Relaxed structures: amorphous Ta35Ti26Bi22La17 oxide

A learned potential made each cell by melting and quenching, and DFT then relaxed it at 0 K.

A cell of the glass, with its volume free (Bi8La6O69Ta12Ti9), relaxed in r2SCAN+rVV10:
104
Lattice="11.3714 0 0 0 11.3714 0 0 0 11.3714" pbc="T T T"
Ti 10.473 10.596 0.082
O 8.843 11.24 0.121
O 10.01 8.556 0.239
O 3.688 9.171 0.226
Ta 8.608 4.537 0.259
O 8.524 6.487 0.26
O 6.532 9.59 0.263
Ti 7.019 7.746 0.377
Ta 1.696 1.354 0.455
Ti 4.999 1.751 0.62
O 3.344 2.471 0.82
Ta 1.045 5.842 1.178
O 5.734 6.897 1.184
La 4.512 4.925 1.297
O 10.368 5.268 1.326
O 5.011 0.158 1.503
O 5.926 2.849 1.696
Ti 9.706 7.142 1.72
O 11.23 10.637 1.704
O 0.472 1.969 1.848
O 8.522 3.596 1.867
O 2.604 6.735 1.944
O 8.021 8.222 1.926
La 1.972 9.203 1.933
O 2.28 0.258 2.087
O 0.165 7.438 2.08
Bi 7.777 10.634 2.42
O 1.084 4.713 2.699
O 8.023 1.347 3.066
Ti 7.211 2.89 3.184
La 10.518 3.452 3.157
Ti 0.721 0.426 3.271
O 3.806 4.445 3.517
O 6.338 4.931 3.482
O 9.199 6.653 3.476
Bi 4.259 0.35 3.716
Bi 7.038 6.9 3.765
O 3.35 9.746 3.826
O 6.089 10.54 3.777
O 0.722 10.141 3.987
O 10.586 1.177 4.094
O 8.96 9.88 4.219
La 2.313 6.114 4.315
O 5.875 2.426 4.386
O 8.516 3.747 4.586
O 1.851 1.205 4.75
Ta 4.9 3.973 5.026
Ti 9.73 11.262 5.175
La 9.905 8.071 5.723
O 1.194 4.301 5.781
O 0.661 6.971 5.782
Bi 2.27 9.996 5.76
O 8.127 0.527 5.877
O 3.707 2.818 5.866
O 4.095 5.635 5.887
O 7.792 6.614 5.856
O 3.068 7.971 5.989
Bi 6.367 10.003 5.954
O 4.39 11.003 6.089
Ta 1.701 2.524 6.222
O 6.377 4.382 6.29
Ta 8.282 4.595 6.268
O 10.551 10.223 6.313
O 10.109 5.311 6.439
O 0.061 1.867 6.768
O 5.536 8.077 7.025
Ta 0.394 5.705 7.255
Ti 7.692 1.414 7.417
O 8.628 3.065 7.359
Ta 3.892 6.949 7.367
O 8.222 8.694 7.504
O 6.06 2.232 7.757
O 6.513 11.16 7.811
O 2.41 5.641 8.025
Ta 7.084 7.241 7.983
O 2.314 2.672 8.053
Bi 4.544 0.751 8.248
O 7.999 5.587 8.166
O 11.035 7.228 8.248
O 2.2 10.655 8.196
O 5.347 6.096 8.428
O 0.362 4.399 8.665
O 8.768 0.828 8.755
O 3.078 8.023 8.771
La 10.775 2.147 9.026
Bi 6.219 4.138 8.993
O 4.67 10.125 9.427
Ta 2.311 4.125 9.458
O 10.18 9.781 9.491
Bi 8.026 10.294 9.491
Ta 2.767 9.698 9.632
O 4.14 3.828 9.762
O 7.094 7.779 9.784
Ta 11.04 8.09 10.012
O 9.388 3.572 10.319
O 5.544 0.947 10.451
O 1.378 2.8 10.514
O 1.143 9.098 10.629
O 2.825 0.077 10.821
O 0.191 0.593 10.754
O 0.191 6.513 10.859
O 6.764 4.525 11.176
O 2.311 5.108 11.223
Ti 4.955 10.402 11.301

A cell of the glass, with its volume free (Bi7La5O66Ta12Ti9), relaxed in r2SCAN+rVV10:
99
Lattice="11.1568 0 0 0 11.1568 0 0 0 11.1568" pbc="T T T"
O 3.414 1.469 0.119
O 4.586 6.591 0.228
O 6.304 0.379 0.39
O 6.988 4.978 0.36
O 1.84 7.222 0.402
O 7.433 7.964 0.626
O 8.66 10.534 0.639
Ti 5.375 1.851 0.709
O 9.503 6.346 0.828
Ti 8.13 1.067 0.861
O 0.233 10.76 0.873
O 4.144 3.536 1.136
O 1.109 2.509 1.287
O 9.637 1.994 1.557
O 6.845 2.685 1.562
Bi 9.391 8.604 1.598
Bi 5.231 5.266 1.778
Ti 0.108 1.014 1.909
La 10.285 4.364 1.941
O 3.371 8.506 1.852
Ta 2.875 2.149 1.977
O 1.278 5.388 2.156
O 4.547 1.157 2.342
Ti 1.968 7.223 2.337
O 0.444 8.213 2.664
O 7.524 0.725 2.912
O 1.798 0.782 2.994
Bi 5.732 10.23 3.053
O 3.496 6.055 3.232
O 10.501 0.581 3.521
Ta 7.377 2.705 3.476
O 2.993 3.276 3.523
O 8.378 4.32 3.59
O 9.891 6.417 3.712
O 6.7 6.491 3.828
O 7.674 9.65 3.938
O 0.245 3.804 4.089
Ta 1.818 4.773 4.051
O 5.827 3.259 4.215
Ti 8.82 11.083 4.348
O 1.374 6.655 4.365
O 4.758 8.611 4.537
Ta 10.972 7.866 4.578
Ti 0.968 11.115 4.624
O 1.814 9.403 4.702
O 10.492 9.739 4.705
O 8.45 1.847 4.823
Ta 8.273 6.113 4.789
O 5 11.003 4.906
Bi 4.735 6.537 5.044
O 9.013 7.798 5.443
O 2.638 0.379 5.559
La 4.259 2.126 5.576
Ta 3.521 9.754 5.713
O 2.38 4.473 5.877
O 0.051 0.771 6.028
Bi 10.147 2.75 6.037
O 8.52 10.848 6.109
O 3.208 7.702 6.253
Bi 7.138 9.169 6.323
O 8.771 5.052 6.352
O 6.844 6.694 6.402
O 0.325 7.769 6.424
O 6.172 2.169 6.908
O 4.715 9.746 7.326
La 10.394 9.855 7.323
O 2.222 9.67 7.42
O 3.634 3.084 7.677
O 0.431 3.219 7.725
Ta 1.904 7.654 7.673
Ti 1.987 4.069 7.768
O 8.995 2.296 7.915
Ta 7.69 5.781 7.925
O 8.357 8.936 8.071
O 1.564 5.825 8.206
O 6.958 4.226 8.444
Ta 7.099 2.083 8.473
O 6.879 0.264 8.609
O 3.328 0.603 8.709
Ti 3.584 9.926 8.819
O 0.562 8.351 8.917
O 3.223 7.824 9.078
O 9.114 5.98 9.222
O 6.817 6.929 9.278
O 10.934 10.967 9.282
Ta 3.604 2.263 9.472
O 2.193 3.512 9.646
Bi 10.44 2.305 9.694
O 5.484 2.436 9.891
La 7.155 9.641 9.98
La 0.149 6.231 10.23
O 4.797 9.413 10.268
O 8.299 1.891 10.359
Ti 0.465 9.784 10.401
O 2.32 9.752 10.415
O 10.467 4.139 10.741
Ta 7.893 6.373 10.847
O 10.302 8.506 10.886
Ta 3.553 8.137 11.148

A cell of the glass, with its volume free (Bi8La6O69Ta12Ti9), relaxed in r2SCAN+rVV10:
104
Lattice="11.2564 0 0 0 11.2564 0 0 0 11.2564" pbc="T T T"
O 3.345 9.469 0.064
O 9.392 2.887 0.207
O 0.551 4.404 0.477
Ti 4.606 8.279 0.499
O 4.766 4.198 0.682
Ta 10.981 6.194 0.714
O 9.789 7.811 0.656
O 5.149 1.391 0.842
O 9.752 10.969 0.755
La 7.785 1.081 1.272
Ti 3.903 2.559 1.35
O 3.583 7.076 1.431
O 7.155 3.413 1.541
O 5.802 8.968 1.626
O 2.335 1.488 2.008
O 2.458 4.108 2.18
O 7.642 6.204 2.187
O 0.836 7.121 2.191
Bi 10.707 9.231 2.181
La 0.259 2.922 2.291
O 10.185 5.184 2.277
Bi 5.888 4.852 2.454
O 1.871 9.525 2.749
O 4.097 10.997 2.977
O 6.886 11.234 3.019
Ta 2.457 7.708 3.093
Ti 2.324 0.125 3.167
O 9.289 1.95 3.265
O 4.473 3.011 3.282
O 0.329 0.56 3.369
Ta 5.638 9.948 3.354
Ta 8.911 5.833 3.531
O 9.66 7.593 3.698
O 4.166 8.435 3.838
O 9.474 10.241 3.878
Ta 2.95 4.123 4.009
O 7.463 4.299 4
O 3.262 5.969 3.968
O 6.789 8.601 4.253
O 1.256 3.568 4.534
Ti 10.376 0.399 4.709
Ta 8.596 2.916 4.731
O 9.857 4.494 4.743
O 1.639 7.746 4.827
O 2.576 0.839 4.883
Bi 5.292 7.041 5.148
Bi 8.657 8.787 5.288
O 5.401 10.58 5.304
Bi 5.118 1.644 5.401
O 7.343 1.644 5.369
O 7.973 6.459 5.398
O 10.037 1.991 5.801
O 3.839 3.855 5.823
O 0.396 10.901 5.827
O 2.928 9.627 6.521
O 9.261 10.787 6.542
Ta 2.087 0.184 6.632
O 8.185 3.765 6.717
Ta 2.011 7.725 6.688
La 0.083 3.925 6.752
O 3.785 7.017 6.794
O 5.953 5.497 6.977
O 5.881 8.32 7.017
O 0.068 8.485 6.98
O 3.973 0.618 7.121
Ta 7.992 5.569 7.052
O 1.235 6.059 7.169
Ta 5.023 10.094 7.172
O 5.805 2.73 7.343
O 9.802 5.827 7.449
O 1.454 1.832 7.496
Ti 4.661 4.058 7.479
Ti 10.519 10.094 7.683
La 8.232 1.487 7.778
O 6.446 11.042 7.926
O 1.079 10.58 8.243
Ti 5.486 6.859 8.446
O 3.558 3.132 8.645
O 9.81 3.164 8.701
O 7.371 6.566 8.688
O 2.059 8.186 8.721
Bi 11.023 7.089 8.753
O 9.535 8.843 8.779
O 4.202 9.756 8.872
O 4.486 5.483 8.993
O 9.895 0.126 9.068
O 1.028 3.95 9.2
Ta 2.072 2.264 9.377
O 2.72 0.476 9.716
Ta 2.348 9.809 9.7
Bi 5.444 0.632 10.003
O 7.168 2.046 10.02
Ti 10.626 3.619 10.219
O 5.538 7.654 10.253
O 9.857 5.451 10.483
La 7.947 8.622 10.48
Ti 10.831 0.122 10.61
O 0.378 1.801 10.569
Bi 7.602 3.987 10.82
O 0.729 9.976 10.822
O 6.949 10.605 10.83
La 2.847 5.18 10.913
O 1.109 6.795 10.865
O 2.823 2.796 11.083

A cell of the glass, with its volume free (Bi7La6O65Ta11Ti9), relaxed in r2SCAN+rVV10:
98
Lattice="11.0481 0 0 0 11.0481 0 0 0 11.0481" pbc="T T T"
Ti 0.605 6.551 0.146
O 9.207 3.15 0.178
O 7.623 6.873 0.213
O 9.741 0.508 0.34
O 6.66 4.372 0.37
O 1.97 9.839 0.861
O 10.022 6.648 1.071
O 4.936 6.783 1.115
Ta 3.155 8.385 1.09
O 3.285 4.442 1.183
Ta 10.667 1.84 1.337
O 7.287 9.287 1.492
Ta 2.945 0.379 1.553
Bi 8.519 4.678 1.636
O 7.068 1.147 1.702
O 1.424 7.416 1.745
Ta 8.863 8.182 1.665
O 4.247 9.939 1.849
O 1.163 1.035 2.148
O 10.575 3.537 2.248
Ti 3.935 5.548 2.316
O 10.04 9.165 2.735
O 9.602 1.125 2.931
O 3.708 1.585 2.866
O 3.574 7.579 2.908
O 5.345 4.794 3.116
O 7.953 7.257 3.073
O 7.843 3.331 3.336
La 5.915 8.856 3.338
Ta 7.715 1.227 3.418
O 2.408 5.408 3.614
Ta 1.547 7.154 3.693
O 1.709 9.235 3.853
O 10.964 6.325 3.996
Bi 10.965 10.561 4.088
O 7.352 10.548 4.188
O 6.035 1.888 4.277
La 0.47 3.808 4.324
Ti 6.369 4.009 4.379
O 4.083 10.713 4.642
Ta 4.182 1.548 4.715
La 8.899 6.6 5.247
O 2.511 2.344 5.29
O 6.933 5.388 5.26
Ti 2.98 9.28 5.333
O 8.595 1.471 5.484
O 4.854 3.541 5.513
O 2.205 7.48 5.508
O 4.787 8.381 5.466
O 9.501 4.258 5.628
O 10.108 9.544 5.766
Bi 3.38 5.417 6.078
O 0.033 2.276 6.286
O 1.24 4.751 6.356
O 7.376 8.098 6.377
O 2.115 10.258 6.469
Ti 9.169 2.78 6.578
La 8.003 10.495 6.748
O 4.847 1.195 6.751
O 10.477 6.774 7.046
Ti 1.694 2.661 7.061
Ta 5.65 8.068 7.14
O 7.169 3.078 7.184
Ta 5.313 2.883 7.415
O 4.819 6.318 7.41
Bi 0.369 9.003 7.515
O 3.502 3.784 7.601
Ti 0.521 5.623 7.925
O 3.713 8.579 7.918
O 5.976 9.816 7.896
O 2.308 1.53 8.239
O 2.257 6.276 8.223
O 9.3 9.184 8.271
O 9.543 2.307 8.458
O 0.956 3.728 8.547
La 3.781 10.912 8.784
O 9.842 5.02 8.882
O 0.271 10.578 9.074
O 5.124 2.489 9.245
Ta 3.774 7.095 9.195
O 5.927 7.383 9.195
O 8.04 0.12 9.338
Bi 8.976 7.21 9.254
O 0.076 7.204 9.528
Ta 10.414 3.389 9.692
O 4.482 5.414 9.868
Ti 9.736 10.469 9.896
La 2.897 3.496 10.126
Bi 6.566 9.407 10.36
O 5.503 0.17 10.461
O 4.199 8.761 10.459
Bi 6.958 1.74 10.569
O 2.469 7.124 10.688
O 0.626 2.316 10.795
O 0.678 4.858 10.819
O 9.332 8.869 10.827
Ti 6.029 5.965 10.886
O 3.187 1.222 11.038

A cell of the glass, with its volume free (Bi8La6O67Ta12Ti8), relaxed in r2SCAN+rVV10:
101
Lattice="11.3596 0 0 0 11.3596 0 0 0 11.3596" pbc="T T T"
O 10.848 9.155 0.324
O 5.023 9.508 0.438
O 6.659 0.467 0.537
Bi 8.919 0.802 0.492
Bi 5.201 4.98 0.639
La 10.768 4.663 0.777
O 0.843 2.573 1.085
Ta 0.905 9.777 1.229
Ta 5.333 1.47 1.424
O 1.921 5.073 1.474
O 2.127 8.233 1.458
O 8.043 10.064 1.568
O 4.009 3.079 1.745
O 11.308 0.064 1.83
O 11.173 6.739 2.336
O 9.431 2.226 2.415
O 6.374 5.076 2.404
Ta 2.277 3.413 2.489
O 9.272 5.108 2.484
La 4.227 9.258 2.546
O 4.525 0.286 2.598
Ti 11.151 1.763 2.681
O 6.453 2.101 2.832
Bi 1.939 6.651 2.939
O 4.284 6.702 2.855
O 6.436 8.153 3.062
Ti 7.904 9.22 3.096
O 1.921 10.092 3.123
O 1.963 1.583 3.154
O 0.271 3.557 3.199
Bi 8.001 3.69 3.463
Ta 9.833 6.576 3.676
O 9.516 8.514 3.75
Ta 5.904 6.349 3.863
O 2.587 4.304 4.078
O 7.904 6.281 4.345
Ta 1.549 0.082 4.384
O 11.167 0.932 4.415
O 7.436 10.357 4.415
La 5.705 0.93 4.819
O 4.842 10.091 4.766
O 5.602 4.859 5.034
O 10.962 6.149 5.055
O 9.651 3.781 5.181
La 0.619 3.896 5.446
O 5.269 7.461 5.427
O 2.818 0.826 5.562
O 8.152 1.35 5.587
O 0.813 10.209 5.657
La 9.608 10.373 5.781
Ta 6.054 9.271 5.961
O 7.824 8.555 6.261
O 5.158 2.478 6.482
Ta 8.914 2.703 6.55
O 7.572 4.082 6.7
O 2.546 7.523 6.709
O 10.775 2.283 6.941
Ta 5.645 4.189 6.871
O 6.453 10.918 6.921
Bi 8.341 6.604 7.137
O 2.129 2.956 7.229
O 10.814 8.767 7.208
Ta 1.392 8.962 7.234
O 3.917 5.094 7.268
Ti 2.482 1.012 7.433
Ta 4.368 7.045 7.455
O 4.953 8.894 7.489
O 2.625 10.41 7.519
O 6.217 6.249 7.554
O 9.071 10.954 7.915
O 0.967 0.896 8.451
O 3.873 1.048 8.593
O 8.899 2.574 8.551
Ti 7.287 11.089 8.64
Bi 2.164 4.497 8.665
O 5.934 3.747 8.844
Ti 10.723 2.051 8.87
O 8.641 7.861 8.942
O 8.586 5.196 9.073
O 1.411 8.762 9.064
O 6.622 1.31 9.219
O 3.929 7.22 9.214
Bi 10.145 9.453 9.382
O 6.126 9.963 9.52
O 0.33 3.4 9.615
Ta 4.963 2.192 9.71
La 3.738 9.642 9.688
O 3.417 3.446 9.923
Ti 7.741 3.81 9.883
O 8.357 10.587 10.3
O 10.734 0.913 10.353
Ti 8.29 6.692 10.43
Bi 1.607 1.405 10.75
O 7.061 5.298 10.963
O 4.183 1.11 11.13
O 8.817 3.079 11.139
O 9.828 6.472 11.175
O 5.922 3.016 11.33
O 7.325 8.005 11.344
Ti 6.804 9.711 11.318
O 1.982 10.615 11.319

A cell of the glass, with its volume free (Bi7La5O66Ta12Ti9), relaxed in r2SCAN+rVV10:
99
Lattice="11.0601 0 0 0 11.0601 0 0 0 11.0601" pbc="T T T"
Ti 0.859 1.402 0.242
O 5.836 4.018 0.375
O 3.881 8.436 0.439
O 6.259 7.019 0.455
O 10.199 1.211 0.645
La 7.9 2.966 0.577
Ti 5.79 8.887 0.614
O 6.483 0.947 0.748
Ti 10.586 7.972 0.709
O 3.378 5.291 0.827
O 0.723 6.357 0.82
O 2.468 0.362 0.981
O 1.258 8.793 0.96
O 9.248 6.598 1.171
Ta 4.306 3.707 1.274
Ti 10.496 4.907 1.461
O 7.403 8.91 1.616
O 9.93 9.313 1.69
O 1.033 4.064 1.777
Ta 7.404 6.787 2.034
O 5.04 10.095 2.031
O 4.236 1.874 2.135
O 8.426 0.552 2.242
O 0.948 1.632 2.281
O 9.529 3.437 2.295
O 7.532 4.947 2.347
Ta 6.032 0.796 2.542
Bi 2.012 5.764 2.546
Ti 9.995 1.432 2.769
Ta 2.672 0.931 3.007
O 6.729 2.51 3.049
O 4.132 4.333 3.108
O 5.836 7.188 3.142
Bi 3.888 8.485 3.137
O 10.856 5.895 3.282
O 2.39 10.186 3.395
Bi 8.829 9.671 3.527
O 8.392 7.231 3.735
Ti 8.106 3.674 3.824
O 10.536 0.078 3.878
O 6.81 10.763 4.013
O 4.513 0.641 4.203
O 9.126 2.184 4.296
O 1.99 1.498 4.647
O 2.118 7.615 4.637
Ta 10.015 6.649 4.832
O 6.782 4.494 4.915
O 10.429 8.504 4.919
Bi 4.685 3.859 5.1
O 9.329 4.632 5.091
O 4.59 9.029 5.058
La 1.012 10.155 5.308
O 2.065 4.464 5.414
Bi 0.318 2.996 5.477
La 6.363 7.112 5.453
Ta 5.595 10.706 5.51
O 4.212 5.903 5.578
Ta 2.292 6.359 5.959
O 0.326 6.329 6.205
O 8.665 6.691 6.273
O 6.948 9.318 6.256
O 6.233 1.206 6.395
Ti 8.306 4.796 6.846
O 0.28 1.071 6.912
O 8.087 2.98 7.193
O 6.613 5.39 7.242
O 10.74 3.727 7.398
O 4.94 10.245 7.378
O 2.165 10.396 7.383
O 2.722 7.43 7.454
O 2.786 2.069 7.915
Ta 7.091 1.714 8.117
Bi 9.875 7.442 8.237
Ta 3.478 9.227 8.194
Ti 6.629 9.341 8.156
Ti 1.373 0.943 8.285
O 7.623 10.884 8.32
O 9.082 5.351 8.498
O 5.08 7.946 8.529
O 7.686 7.89 8.534
O 5.464 2.505 8.758
O 4.337 5.047 8.975
Ta 3.694 3.266 9.097
O 1.945 4.335 9.055
Ta 11.035 4.261 9.135
O 0.307 6.161 9.239
Bi 6.32 6.168 9.237
O 2.037 8.662 9.47
O 8.153 1.864 9.691
O 0.609 2.351 9.664
O 3.794 10.383 9.65
La 2.538 6.455 9.986
O 1.096 11.049 10.017
O 9.908 8.573 10.204
O 6.431 9.624 10.218
O 10.023 4.197 10.833
O 3.335 2.761 10.858
Ta 2.506 9.77 11.047
La 8.56 10.562 10.959
